Relaxed structures: I41/amd Sn(110) on P-31c Ti3O(10-11)

8 cells of Sn(110) on 2 of Ti3O(10-11), with [1-1-2] along [1-210]; the film is strained by +3.6% and −1.7% in the plane and −0.4% along its normal. The learned potential PET-MAD placed the film on the substrate, for up to three pairs of terminations. DFT then relaxed up to 6 Å on each side of the interface, with the rest of the substrate held and the rest of the film rigid, and the same atoms of each slab alone.

The interface (24 O, 48 Sn and 72 Ti atoms), relaxed in r2SCAN+rVV10:
144
Lattice="-10.2539 0 0 -2.5635 -10.4518 0 0 0 36" pbc="T T F"
Ti -9.233 -6.749 6.536
Ti -4.107 -6.749 6.536
Ti -8.586 -4.022 6.832
Ti -3.459 -4.022 6.832
O -7.641 -7.733 6.885
O -2.514 -7.733 6.885
Ti -9.249 -1.214 7.187
Ti -4.122 -1.214 7.187
Ti -11.269 -8.862 7.44
Ti -6.142 -8.862 7.44
O -7.636 -2.328 7.42
O -2.509 -2.328 7.42
Ti -6.828 -6.012 7.675
Ti -1.701 -6.012 7.675
Ti -5.982 -3.335 8.057
Ti -0.855 -3.335 8.057
O -10.27 -7.192 8.188
O -5.143 -7.192 8.188
Ti -6.845 -0.558 8.335
Ti -1.718 -0.558 8.335
Ti -8.597 -8.359 8.666
Ti -3.47 -8.359 8.666
O -10.248 -1.628 8.88
O -5.121 -1.628 8.88
Ti -9.441 -5.442 9.026
Ti -4.314 -5.442 9.026
Ti -8.554 -2.777 9.373
Ti -3.427 -2.777 9.373
Ti -11.986 -10.312 9.66
Ti -6.859 -10.312 9.66
Ti -11.087 -7.66 10.052
Ti -5.96 -7.66 10.052
Ti -6.817 -4.758 10.348
Ti -1.69 -4.758 10.348
Ti -5.942 -2.128 10.718
Ti -0.815 -2.128 10.718
O -10.268 -5.907 10.881
O -5.141 -5.907 10.881
Ti -9.384 -9.682 11.023
Ti -4.257 -9.682 11.023
Ti -8.562 -7.042 11.414
Ti -3.435 -7.042 11.414
O -10.254 -0.366 11.532
O -5.127 -0.366 11.532
Ti -9.383 -4.157 11.637
Ti -4.257 -4.157 11.637
Ti -8.561 -1.501 12.076
Ti -3.434 -1.501 12.076
O -7.69 -5.285 12.191
O -2.564 -5.285 12.191
Ti -11.951 -9.07 12.304
Ti -6.824 -9.07 12.304
Ti -11.127 -6.426 12.695
Ti -5.999 -6.421 12.702
O -10.263 -10.198 12.861
O -5.125 -10.194 12.859
Ti -6.863 -3.53 13.005
Ti -1.729 -3.522 12.988
Ti -6.014 -0.905 13.367
Ti -0.872 -0.893 13.363
Ti -9.434 -8.43 13.655
Ti -4.303 -8.433 13.682
Ti -8.518 -5.764 14.054
Ti -3.399 -5.793 14.059
Ti -9.363 -2.874 14.395
Ti -4.252 -2.897 14.363
Ti -8.529 -0.227 14.746
Ti -3.389 -0.235 14.716
O -2.544 -4.021 14.843
O -7.687 -4.013 14.894
Ti -11.932 -7.775 14.996
Ti -6.785 -7.769 15.018
Ti -11.102 -5.123 15.401
Ti -6.011 -5.122 15.479
O -10.261 -8.923 15.553
O -5.112 -8.926 15.556
Ti -1.656 -2.292 15.636
Ti -6.797 -2.284 15.665
Ti -8.521 -9.968 15.971
Ti -3.402 -9.987 16.104
Ti -9.325 -7.228 16.277
O -10.241 -3.369 16.262
O -5.119 -3.378 16.276
Ti -4.267 -7.196 16.378
Ti -3.435 -4.544 16.642
Ti -8.558 -4.533 16.729
O -7.635 -8.264 16.848
O -2.529 -8.263 16.814
Ti -4.224 -1.67 16.958
Ti -9.38 -1.609 17.052
Ti -6.096 -9.491 17.263
Ti -11.157 -9.336 17.39
Ti -1.752 -6.553 17.595
Ti -6.801 -6.617 17.739
Ti -11.127 -3.919 18.091
Ti -5.986 -3.767 18.155
Sn -1.714 -1.079 18.275
Sn -6.618 -0.758 18.281
Sn -9.579 -6.348 18.9
Sn -4.763 -8.225 19.332
Sn -3.322 -4.853 19.349
Sn -8.605 -3.334 19.329
Sn -4.32 -1.775 19.874
Sn -9.341 -0.377 19.867
Sn -1.981 -7.913 20.177
Sn -6.184 -5.637 20.355
Sn -6.786 -9.519 21.237
Sn -10.812 -4.264 21.222
Sn -1.618 -1.531 21.355
Sn -8.602 -7.234 21.485
Sn -6.677 -2.805 21.508
Sn -3.739 -5.727 22.15
Sn -10.713 -10.184 22.679
Sn -11.244 -6.855 22.971
Sn -5.442 -7.868 23.428
Sn -7.357 -5.191 23.397
Sn -9.322 -2.647 23.415
Sn -3.553 -10.158 23.529
Sn -3.39 -3.146 23.471
Sn -5.25 -0.721 23.544
Sn -11.719 -9.625 25.551
Sn -7.553 -8.318 25.551
Sn -3.388 -7.012 25.551
Sn -9.476 -5.705 25.551
Sn -5.31 -4.399 25.551
Sn -1.144 -3.092 25.551
Sn -7.233 -1.786 25.551
Sn -3.067 -0.48 25.551
Sn -8.675 -10.274 27.619
Sn -4.51 -8.968 27.619
Sn -10.598 -7.662 27.619
Sn -6.432 -6.355 27.619
Sn -2.267 -5.048 27.619
Sn -8.355 -3.742 27.619
Sn -4.189 -2.436 27.619
Sn -10.277 -1.129 27.619
Sn -6.592 -9.629 29.627
Sn -2.427 -8.323 29.627
Sn -8.515 -7.016 29.627
Sn -4.349 -5.71 29.627
Sn -10.438 -4.404 29.627
Sn -6.272 -3.097 29.627
Sn -2.106 -1.791 29.627
Sn -8.195 -0.484 29.627

The slab of P-31c Ti3O(10-11) alone (24 O and 72 Ti atoms), relaxed in r2SCAN+rVV10:
96
Lattice="-10.2539 0 0 -2.5635 -10.4518 0 0 0 25.6" pbc="T T F"
Ti -9.233 -6.749 7.128
Ti -4.107 -6.749 7.128
Ti -8.586 -4.022 7.424
Ti -3.459 -4.022 7.424
O -7.641 -7.733 7.477
O -2.514 -7.733 7.477
Ti -9.249 -1.214 7.779
Ti -4.122 -1.214 7.779
Ti -11.269 -8.862 8.032
Ti -6.142 -8.862 8.032
O -7.636 -2.328 8.013
O -2.509 -2.328 8.013
Ti -6.828 -6.012 8.267
Ti -1.701 -6.012 8.267
Ti -5.982 -3.335 8.65
Ti -0.855 -3.335 8.65
O -10.27 -7.192 8.78
O -5.143 -7.192 8.78
Ti -6.845 -0.558 8.928
Ti -1.718 -0.558 8.928
Ti -8.597 -8.359 9.258
Ti -3.47 -8.359 9.258
O -10.248 -1.628 9.472
O -5.121 -1.628 9.472
Ti -9.441 -5.442 9.618
Ti -4.314 -5.442 9.618
Ti -8.554 -2.777 9.966
Ti -3.427 -2.777 9.966
Ti -11.986 -10.312 10.252
Ti -6.859 -10.312 10.252
Ti -11.087 -7.66 10.644
Ti -5.96 -7.66 10.644
Ti -6.817 -4.758 10.94
Ti -1.69 -4.758 10.94
Ti -5.942 -2.128 11.31
Ti -0.815 -2.128 11.31
O -10.268 -5.907 11.474
O -5.141 -5.907 11.474
Ti -9.384 -9.682 11.615
Ti -4.257 -9.682 11.615
Ti -8.562 -7.042 12.006
Ti -3.435 -7.042 12.006
O -10.254 -0.366 12.124
O -5.127 -0.366 12.124
Ti -9.383 -4.157 12.229
Ti -4.257 -4.157 12.229
Ti -8.561 -1.501 12.668
Ti -3.434 -1.501 12.668
O -7.69 -5.285 12.783
O -2.564 -5.285 12.783
Ti -11.951 -9.07 12.897
Ti -6.824 -9.07 12.897
Ti -11.126 -6.43 13.297
Ti -5.999 -6.43 13.297
O -10.265 -10.193 13.458
O -5.138 -10.193 13.458
Ti -6.871 -3.518 13.575
Ti -1.744 -3.518 13.575
Ti -6.013 -0.889 13.962
Ti -0.886 -0.889 13.962
Ti -9.43 -8.438 14.279
Ti -4.303 -8.438 14.279
Ti -8.499 -5.801 14.668
Ti -3.372 -5.801 14.668
Ti -9.386 -2.897 14.944
Ti -4.259 -2.897 14.944
Ti -8.55 -0.232 15.339
Ti -3.423 -0.232 15.339
O -7.676 -4.021 15.425
O -2.549 -4.021 15.425
Ti -11.922 -7.793 15.624
Ti -6.795 -7.793 15.624
Ti -11.087 -5.112 15.983
Ti -5.96 -5.112 15.983
O -10.245 -8.944 16.105
O -5.118 -8.944 16.105
Ti -6.823 -2.268 16.22
Ti -1.696 -2.268 16.22
Ti -8.532 -9.987 16.731
Ti -3.405 -9.987 16.731
O -10.245 -3.361 16.795
O -5.119 -3.361 16.795
Ti -9.383 -7.242 16.961
Ti -4.256 -7.242 16.961
Ti -8.536 -4.521 17.284
Ti -3.409 -4.52 17.284
O -7.672 -8.243 17.575
O -2.545 -8.243 17.575
Ti -9.25 -1.717 17.55
Ti -4.123 -1.717 17.55
Ti -11.184 -9.376 17.834
Ti -6.058 -9.376 17.834
Ti -6.769 -6.5 18.125
Ti -1.642 -6.5 18.125
Ti -6.171 -3.679 18.483
Ti -1.044 -3.679 18.483

The strained slab of I41/amd Sn(110) alone (48 Sn atoms), relaxed in r2SCAN+rVV10:
48
Lattice="-10.2539 0 0 -2.5635 -10.4518 0 0 0 24" pbc="T T F"
Sn -8.718 -9.591 6.831
Sn -4.552 -8.285 6.829
Sn -10.643 -6.981 6.829
Sn -6.475 -5.671 6.83
Sn -2.311 -4.368 6.827
Sn -8.398 -3.059 6.83
Sn -4.232 -1.75 6.831
Sn -10.32 -0.445 6.83
Sn -6.272 -9.742 8.772
Sn -2.107 -8.44 8.772
Sn -8.197 -7.13 8.771
Sn -4.029 -5.827 8.771
Sn -10.12 -4.519 8.769
Sn -5.951 -3.213 8.771
Sn -1.788 -1.907 8.77
Sn -7.874 -0.601 8.771
Sn -3.648 -9.951 10.927
Sn -9.739 -8.638 10.928
Sn -5.571 -7.336 10.928
Sn -11.661 -6.025 10.928
Sn -7.494 -4.723 10.927
Sn -3.33 -3.413 10.928
Sn -9.416 -2.112 10.927
Sn -5.253 -0.799 10.928
Sn -11.684 -9.667 13.017
Sn -7.518 -8.361 13.017
Sn -3.352 -7.054 13.017
Sn -9.441 -5.748 13.017
Sn -5.275 -4.441 13.017
Sn -1.109 -3.135 13.017
Sn -7.198 -1.828 13.017
Sn -3.032 -0.522 13.017
Sn -8.64 -10.317 15.084
Sn -4.474 -9.01 15.084
Sn -10.563 -7.704 15.084
Sn -6.397 -6.397 15.084
Sn -2.231 -5.091 15.084
Sn -8.32 -3.784 15.084
Sn -4.154 -2.478 15.084
Sn -10.242 -1.171 15.084
Sn -6.557 -9.672 17.093
Sn -2.392 -8.365 17.093
Sn -8.48 -7.059 17.093
Sn -4.314 -5.752 17.093
Sn -10.402 -4.446 17.093
Sn -6.237 -3.139 17.093
Sn -2.071 -1.833 17.093
Sn -8.159 -0.526 17.093

The interface (24 O, 48 Sn and 72 Ti atoms), relaxed in r2SCAN+rVV10:
144
Lattice="-10.2539 0 0 -2.5635 -10.4518 0 0 0 36" pbc="T T F"
Ti -8.586 -9.535 6.567
Ti -3.459 -9.535 6.567
Ti -9.258 -6.767 6.906
Ti -4.131 -6.767 6.906
O -7.631 -7.884 7.168
O -2.504 -7.884 7.168
Ti -8.562 -4.023 7.185
Ti -3.436 -4.023 7.185
Ti -9.241 -1.131 7.477
Ti -4.114 -1.131 7.477
Ti -11.102 -8.91 7.799
Ti -5.975 -8.91 7.799
O -7.65 -2.346 7.823
O -2.523 -2.346 7.823
Ti -6.854 -6.087 8.034
Ti -1.728 -6.087 8.034
Ti -5.969 -3.373 8.409
Ti -0.842 -3.373 8.409
O -10.248 -7.185 8.593
O -5.122 -7.185 8.593
Ti -6.781 -0.586 8.637
Ti -1.654 -0.586 8.637
Ti -8.552 -8.335 9.111
Ti -3.425 -8.335 9.111
O -10.219 -1.635 9.2
O -5.092 -1.635 9.2
Ti -9.429 -5.428 9.376
Ti -4.302 -5.428 9.376
Ti -8.546 -2.772 9.724
Ti -3.419 -2.772 9.724
Ti -11.963 -10.324 10.037
Ti -6.836 -10.324 10.037
Ti -11.067 -7.667 10.426
Ti -5.94 -7.667 10.426
Ti -6.817 -4.761 10.7
Ti -1.69 -4.761 10.7
Ti -5.94 -2.13 11.069
Ti -0.813 -2.13 11.069
O -10.264 -5.903 11.241
O -5.137 -5.903 11.241
Ti -9.389 -9.693 11.384
Ti -4.263 -9.693 11.384
Ti -8.557 -7.04 11.77
Ti -3.43 -7.04 11.77
O -10.254 -0.373 11.883
O -5.127 -0.373 11.883
Ti -9.383 -4.157 11.998
Ti -4.257 -4.157 11.998
Ti -8.561 -1.501 12.437
Ti -3.434 -1.501 12.437
Ti -11.95 -9.074 12.648
O -7.676 -5.283 12.554
O -2.572 -5.286 12.563
Ti -6.837 -9.072 12.689
Ti -11.127 -6.41 13.084
Ti -5.984 -6.418 13.076
O -10.275 -10.206 13.222
O -5.123 -10.183 13.227
Ti -1.753 -3.52 13.342
Ti -6.859 -3.543 13.385
Ti -6.031 -0.911 13.731
Ti -0.866 -0.878 13.725
Ti -9.437 -8.448 13.995
Ti -4.281 -8.433 14.057
Ti -8.527 -5.787 14.397
Ti -3.452 -5.757 14.444
Ti -9.384 -2.889 14.658
Ti -4.295 -2.864 14.705
Ti -8.579 -0.253 15.098
Ti -3.382 -0.194 15.073
O -2.586 -3.997 15.216
O -7.709 -4.042 15.283
Ti -11.96 -7.776 15.361
Ti -6.76 -7.724 15.418
O -10.277 -8.947 15.876
O -5.106 -8.904 15.945
Ti -11.198 -5.142 15.857
Ti -6.037 -5.096 16.009
Ti -1.683 -2.276 15.951
Ti -6.891 -2.281 16.094
Ti -8.528 -10.027 16.3
O -10.252 -3.364 16.391
O -5.149 -3.308 16.532
Ti -3.453 -10.03 16.594
Ti -9.354 -7.256 16.602
Ti -4.246 -7.178 16.766
Ti -8.749 -4.639 17.007
O -7.664 -8.296 17.137
O -2.482 -8.273 17.144
Ti -3.444 -4.296 17.051
Ti -4.362 -1.602 17.291
Ti -9.452 -1.756 17.358
Ti -6.116 -9.472 17.687
Ti -11.128 -9.412 17.686
Ti -1.841 -6.636 18.17
Ti -7.012 -6.76 18.289
Sn -1.96 -1.335 18.693
Sn -6.162 -0.218 18.947
Sn -11.217 -4.112 19.003
Sn -4.683 -5.557 19.121
Sn -7.484 -3.57 19.142
Sn -9.61 -6.755 19.32
Sn -4.149 -8.497 19.434
Sn -9.094 -0.663 19.9
Sn -4.757 -2.731 20.145
Sn -6.553 -9.183 20.816
Sn -11.772 -8.279 20.844
Sn -7.34 -6.386 21.278
Sn -2.885 -5.394 21.447
Sn -9.47 -3.753 21.481
Sn -1.169 -1.225 21.587
Sn -6.842 -0.119 21.87
Sn -4.228 -0.655 23.246
Sn -8.967 -8.001 23.31
Sn -4.682 -7.042 23.309
Sn -6.651 -4.294 23.349
Sn -2.876 -9.45 23.358
Sn -10.772 -5.688 23.404
Sn -2.532 -3.129 23.377
Sn -8.569 -1.81 23.517
Sn -4.874 -10.282 25.457
Sn -10.962 -8.976 25.457
Sn -6.796 -7.669 25.457
Sn -2.631 -6.362 25.457
Sn -8.719 -5.056 25.457
Sn -4.553 -3.75 25.457
Sn -10.642 -2.443 25.457
Sn -6.476 -1.137 25.457
Sn -7.918 -9.625 27.525
Sn -3.753 -8.319 27.525
Sn -9.841 -7.012 27.525
Sn -5.675 -5.706 27.525
Sn -1.51 -4.399 27.525
Sn -7.598 -3.093 27.525
Sn -3.432 -1.786 27.525
Sn -9.521 -0.48 27.525
Sn -10.001 -10.287 29.533
Sn -5.836 -8.98 29.533
Sn -11.924 -7.674 29.533
Sn -7.758 -6.367 29.533
Sn -3.593 -5.061 29.533
Sn -9.681 -3.754 29.533
Sn -5.515 -2.448 29.533
Sn -1.35 -1.141 29.533

The slab of P-31c Ti3O(10-11) alone (24 O and 72 Ti atoms), relaxed in r2SCAN+rVV10:
96
Lattice="-10.2539 0 0 -2.5635 -10.4518 0 0 0 25.6" pbc="T T F"
Ti -8.586 -9.535 7.147
Ti -3.459 -9.535 7.147
Ti -9.258 -6.767 7.486
Ti -4.131 -6.767 7.486
O -7.631 -7.884 7.748
O -2.504 -7.884 7.748
Ti -8.562 -4.023 7.766
Ti -3.436 -4.023 7.766
Ti -9.241 -1.131 8.057
Ti -4.114 -1.131 8.057
Ti -11.102 -8.91 8.379
Ti -5.975 -8.91 8.379
O -7.65 -2.346 8.403
O -2.523 -2.346 8.403
Ti -6.854 -6.087 8.614
Ti -1.728 -6.087 8.614
Ti -5.969 -3.373 8.99
Ti -0.842 -3.373 8.99
O -10.248 -7.185 9.174
O -5.122 -7.185 9.174
Ti -6.781 -0.586 9.218
Ti -1.654 -0.586 9.218
Ti -8.552 -8.335 9.691
Ti -3.425 -8.335 9.691
O -10.219 -1.635 9.781
O -5.092 -1.635 9.781
Ti -9.429 -5.428 9.956
Ti -4.302 -5.428 9.956
Ti -8.546 -2.772 10.304
Ti -3.419 -2.772 10.304
Ti -11.963 -10.324 10.617
Ti -6.836 -10.324 10.617
Ti -11.067 -7.667 11.007
Ti -5.94 -7.667 11.007
Ti -6.817 -4.761 11.281
Ti -1.69 -4.761 11.281
Ti -5.94 -2.13 11.65
Ti -0.813 -2.13 11.65
O -10.264 -5.903 11.822
O -5.137 -5.903 11.822
Ti -9.389 -9.693 11.964
Ti -4.263 -9.693 11.964
Ti -8.557 -7.04 12.35
Ti -3.43 -7.04 12.35
O -10.254 -0.373 12.463
O -5.127 -0.373 12.463
Ti -9.383 -4.157 12.578
Ti -4.257 -4.157 12.578
Ti -8.561 -1.501 13.018
Ti -3.434 -1.501 13.018
O -7.689 -5.283 13.132
O -2.562 -5.283 13.132
Ti -11.947 -9.075 13.237
Ti -6.82 -9.075 13.237
Ti -11.13 -6.418 13.65
Ti -6.003 -6.418 13.65
O -10.242 -10.199 13.799
O -5.115 -10.199 13.799
Ti -6.876 -3.525 13.95
Ti -1.749 -3.525 13.95
Ti -5.99 -0.904 14.33
Ti -0.863 -0.904 14.329
Ti -9.418 -8.432 14.606
Ti -4.291 -8.432 14.606
Ti -8.551 -5.773 14.995
Ti -3.424 -5.772 14.995
Ti -9.382 -2.896 15.313
Ti -4.255 -2.896 15.314
Ti -8.511 -0.227 15.657
Ti -3.383 -0.227 15.656
O -7.691 -4.018 15.846
O -2.563 -4.018 15.847
Ti -11.92 -7.777 15.948
Ti -6.793 -7.777 15.948
O -10.234 -8.94 16.43
O -5.107 -8.94 16.43
Ti -11.131 -5.089 16.401
Ti -6.004 -5.089 16.401
Ti -6.857 -2.275 16.653
Ti -1.73 -2.276 16.653
Ti -8.512 -9.999 17.049
Ti -3.384 -9.998 17.048
O -10.265 -3.303 17.215
O -5.138 -3.302 17.215
Ti -9.388 -7.227 17.291
Ti -4.261 -7.227 17.291
Ti -8.672 -4.606 17.571
Ti -3.546 -4.606 17.571
Ti -9.369 -1.626 17.827
Ti -4.241 -1.625 17.826
O -7.662 -8.248 17.857
O -2.535 -8.248 17.857
Ti -11.169 -9.367 18.169
Ti -6.042 -9.367 18.169
Ti -11.837 -6.55 18.473
Ti -6.709 -6.55 18.473

The interface (24 O, 48 Sn and 72 Ti atoms), relaxed in r2SCAN+rVV10:
144
Lattice="-10.2539 0 0 -2.5635 -10.4518 0 0 0 38.4" pbc="T T F"
Ti -6.546 -1.941 7.659
Ti -1.419 -1.941 7.659
Ti -8.595 -9.595 8.011
Ti -3.468 -9.595 8.011
Ti -9.271 -6.762 8.332
Ti -4.144 -6.762 8.332
O -7.656 -7.879 8.585
O -2.529 -7.879 8.585
Ti -8.692 -3.989 8.596
Ti -3.565 -3.989 8.596
Ti -9.387 -1.143 8.865
Ti -4.26 -1.143 8.865
Ti -11.12 -8.882 9.213
Ti -5.993 -8.882 9.213
O -7.677 -2.316 9.281
O -2.55 -2.316 9.281
Ti -6.844 -6.088 9.441
Ti -1.717 -6.088 9.441
Ti -5.992 -3.389 9.93
Ti -0.865 -3.389 9.93
O -10.246 -7.178 10.03
O -5.119 -7.178 10.03
Ti -6.846 -0.56 10.158
Ti -1.719 -0.56 10.158
Ti -8.56 -8.33 10.539
Ti -3.433 -8.33 10.539
O -10.249 -1.627 10.703
O -5.122 -1.627 10.703
Ti -9.407 -5.425 10.813
Ti -4.28 -5.425 10.813
Ti -8.556 -2.766 11.178
Ti -3.429 -2.766 11.178
Ti -11.995 -10.309 11.475
Ti -6.868 -10.309 11.475
Ti -11.071 -7.666 11.863
Ti -5.944 -7.666 11.863
Ti -6.813 -4.777 12.176
Ti -1.686 -4.777 12.176
Ti -5.955 -2.135 12.556
Ti -0.828 -2.135 12.556
O -10.255 -5.911 12.69
O -5.128 -5.911 12.69
Ti -9.388 -9.681 12.845
Ti -4.261 -9.681 12.845
Ti -8.557 -7.04 13.227
Ti -3.43 -7.04 13.227
O -10.254 -0.373 13.34
O -5.127 -0.373 13.34
Ti -9.383 -4.157 13.455
Ti -4.257 -4.157 13.455
Ti -8.556 -1.49 13.869
Ti -3.429 -1.485 13.893
O -7.692 -5.292 14.008
O -2.581 -5.29 14.016
Ti -11.957 -9.072 14.123
Ti -6.832 -9.077 14.154
Ti -11.143 -6.429 14.504
Ti -6.004 -6.447 14.51
O -10.261 -10.193 14.679
O -5.123 -10.188 14.706
Ti -6.862 -3.537 14.809
Ti -1.752 -3.527 14.801
Ti -6.012 -0.907 15.179
Ti -0.861 -0.885 15.19
Ti -9.428 -8.432 15.492
Ti -4.295 -8.435 15.538
Ti -8.479 -5.811 15.881
Ti -3.38 -5.799 15.917
Ti -9.334 -2.878 16.136
Ti -4.23 -2.872 16.172
Ti -8.524 -0.256 16.534
Ti -3.367 -0.259 16.569
O -7.634 -4.039 16.685
O -2.531 -4.034 16.703
Ti -6.768 -7.758 16.903
Ti -11.923 -7.74 16.864
Ti -11.033 -5.1 17.095
Ti -5.897 -5.112 17.176
O -10.23 -8.924 17.356
O -5.118 -8.94 17.453
Ti -6.805 -2.319 17.508
Ti -1.622 -2.34 17.454
Ti -8.549 -10.146 17.824
O -10.158 -3.349 17.932
Ti -3.447 -10.128 18.004
O -5.063 -3.385 17.991
Ti -9.282 -7.271 18.233
Ti -4.165 -7.258 18.322
Ti -8.594 -4.591 18.416
O -7.71 -8.462 18.53
O -2.524 -8.4 18.506
Ti -3.418 -4.526 18.521
Ti -9.35 -1.726 18.813
Ti -4.352 -1.703 18.812
Ti -11.176 -9.394 19.083
Ti -6.126 -9.46 19.227
Sn -6.588 -6.226 19.676
Sn -11.245 -5.626 19.756
Sn -1.97 -1.518 20.123
Sn -7.359 -3.138 20.487
Sn -6.079 -0.261 20.572
Sn -3.9 -9.005 20.889
Sn -3.695 -5.921 21.039
Sn -10.043 -7.911 21.164
Sn -9.131 -0.476 21.377
Sn -4.66 -3.155 21.761
Sn -9.725 -4.351 22.112
Sn -6.324 -9.289 22.468
Sn -7.715 -6.665 22.466
Sn -1.018 -1.853 22.865
Sn -2.157 -7.623 22.97
Sn -7.04 -0.495 23.487
Sn -5.994 -4.7 24.12
Sn -4.212 -1.002 24.44
Sn -4.873 -7.526 24.61
Sn -2.607 -3.598 24.648
Sn -2.871 -10.011 24.695
Sn -9.053 -8.32 24.738
Sn -10.853 -5.832 24.696
Sn -8.4 -2.884 24.696
Sn -11.05 -9.282 26.755
Sn -6.885 -7.976 26.755
Sn -2.719 -6.67 26.755
Sn -8.807 -5.363 26.755
Sn -4.642 -4.056 26.755
Sn -10.73 -2.75 26.755
Sn -6.564 -1.444 26.755
Sn -2.399 -0.137 26.755
Sn -8.007 -9.932 28.823
Sn -3.841 -8.626 28.823
Sn -9.93 -7.319 28.823
Sn -5.764 -6.013 28.823
Sn -1.598 -4.706 28.823
Sn -7.687 -3.4 28.823
Sn -3.521 -2.093 28.823
Sn -9.609 -0.787 28.823
Sn -5.924 -9.287 30.831
Sn -12.012 -7.981 30.831
Sn -7.847 -6.674 30.831
Sn -3.681 -5.367 30.831
Sn -9.769 -4.061 30.831
Sn -5.604 -2.755 30.831
Sn -1.438 -1.448 30.831
Sn -7.526 -0.142 30.831

The slab of P-31c Ti3O(10-11) alone (24 O and 72 Ti atoms), relaxed in r2SCAN+rVV10:
96
Lattice="-10.2539 0 0 -2.5635 -10.4518 0 0 0 25.6" pbc="T T F"
Ti -6.546 -1.941 7.13
Ti -1.419 -1.941 7.13
Ti -8.595 -9.595 7.482
Ti -3.468 -9.595 7.482
Ti -9.271 -6.762 7.802
Ti -4.144 -6.762 7.802
O -7.656 -7.879 8.056
O -2.529 -7.879 8.056
Ti -8.692 -3.989 8.066
Ti -3.565 -3.989 8.066
Ti -9.387 -1.143 8.336
Ti -4.26 -1.143 8.336
Ti -11.12 -8.882 8.684
Ti -5.993 -8.882 8.684
O -7.677 -2.316 8.752
O -2.55 -2.316 8.752
Ti -6.844 -6.088 8.912
Ti -1.717 -6.088 8.912
Ti -5.992 -3.389 9.401
Ti -0.865 -3.389 9.401
O -10.246 -7.178 9.5
O -5.119 -7.178 9.5
Ti -6.846 -0.56 9.628
Ti -1.719 -0.56 9.628
Ti -8.56 -8.33 10.009
Ti -3.433 -8.33 10.009
O -10.249 -1.627 10.173
O -5.122 -1.627 10.173
Ti -9.407 -5.425 10.283
Ti -4.28 -5.425 10.283
Ti -8.556 -2.766 10.648
Ti -3.429 -2.766 10.648
Ti -11.995 -10.309 10.945
Ti -6.868 -10.309 10.945
Ti -11.071 -7.666 11.334
Ti -5.944 -7.666 11.334
Ti -6.813 -4.777 11.646
Ti -1.686 -4.777 11.646
Ti -5.955 -2.135 12.026
Ti -0.828 -2.135 12.026
O -10.255 -5.911 12.16
O -5.128 -5.911 12.16
Ti -9.388 -9.681 12.315
Ti -4.261 -9.681 12.315
Ti -8.557 -7.04 12.697
Ti -3.43 -7.04 12.697
O -10.254 -0.373 12.81
O -5.127 -0.373 12.81
Ti -9.383 -4.157 12.926
Ti -4.257 -4.157 12.926
Ti -8.558 -1.497 13.362
Ti -3.431 -1.497 13.362
O -7.705 -5.288 13.497
O -2.578 -5.288 13.497
Ti -11.953 -9.074 13.596
Ti -6.826 -9.074 13.596
Ti -11.141 -6.436 13.988
Ti -6.014 -6.436 13.988
O -10.246 -10.198 14.141
O -5.119 -10.198 14.141
Ti -6.869 -3.53 14.297
Ti -1.742 -3.53 14.297
Ti -5.989 -0.902 14.674
Ti -0.862 -0.902 14.674
Ti -9.4 -8.444 14.959
Ti -4.273 -8.445 14.959
Ti -8.532 -5.795 15.395
Ti -3.405 -5.795 15.395
Ti -9.354 -2.884 15.659
Ti -4.227 -2.884 15.659
Ti -8.489 -0.215 16
Ti -3.362 -0.214 16
O -7.663 -4.035 16.126
O -2.536 -4.035 16.126
Ti -11.886 -7.73 16.358
Ti -6.759 -7.73 16.358
Ti -11.047 -5.059 16.708
Ti -5.92 -5.059 16.709
O -10.223 -8.932 16.797
O -5.097 -8.932 16.797
Ti -6.817 -2.333 17.011
Ti -1.69 -2.333 17.01
Ti -8.532 -10.086 17.375
Ti -3.405 -10.086 17.374
Ti -9.268 -7.31 17.649
Ti -4.142 -7.31 17.649
O -10.232 -3.331 17.615
O -5.105 -3.331 17.615
Ti -8.617 -4.465 17.848
Ti -3.49 -4.465 17.848
O -7.684 -8.418 18.088
O -2.557 -8.418 18.088
Ti -9.322 -1.603 18.171
Ti -4.192 -1.603 18.171
Ti -11.189 -9.307 18.534
Ti -6.062 -9.307 18.534
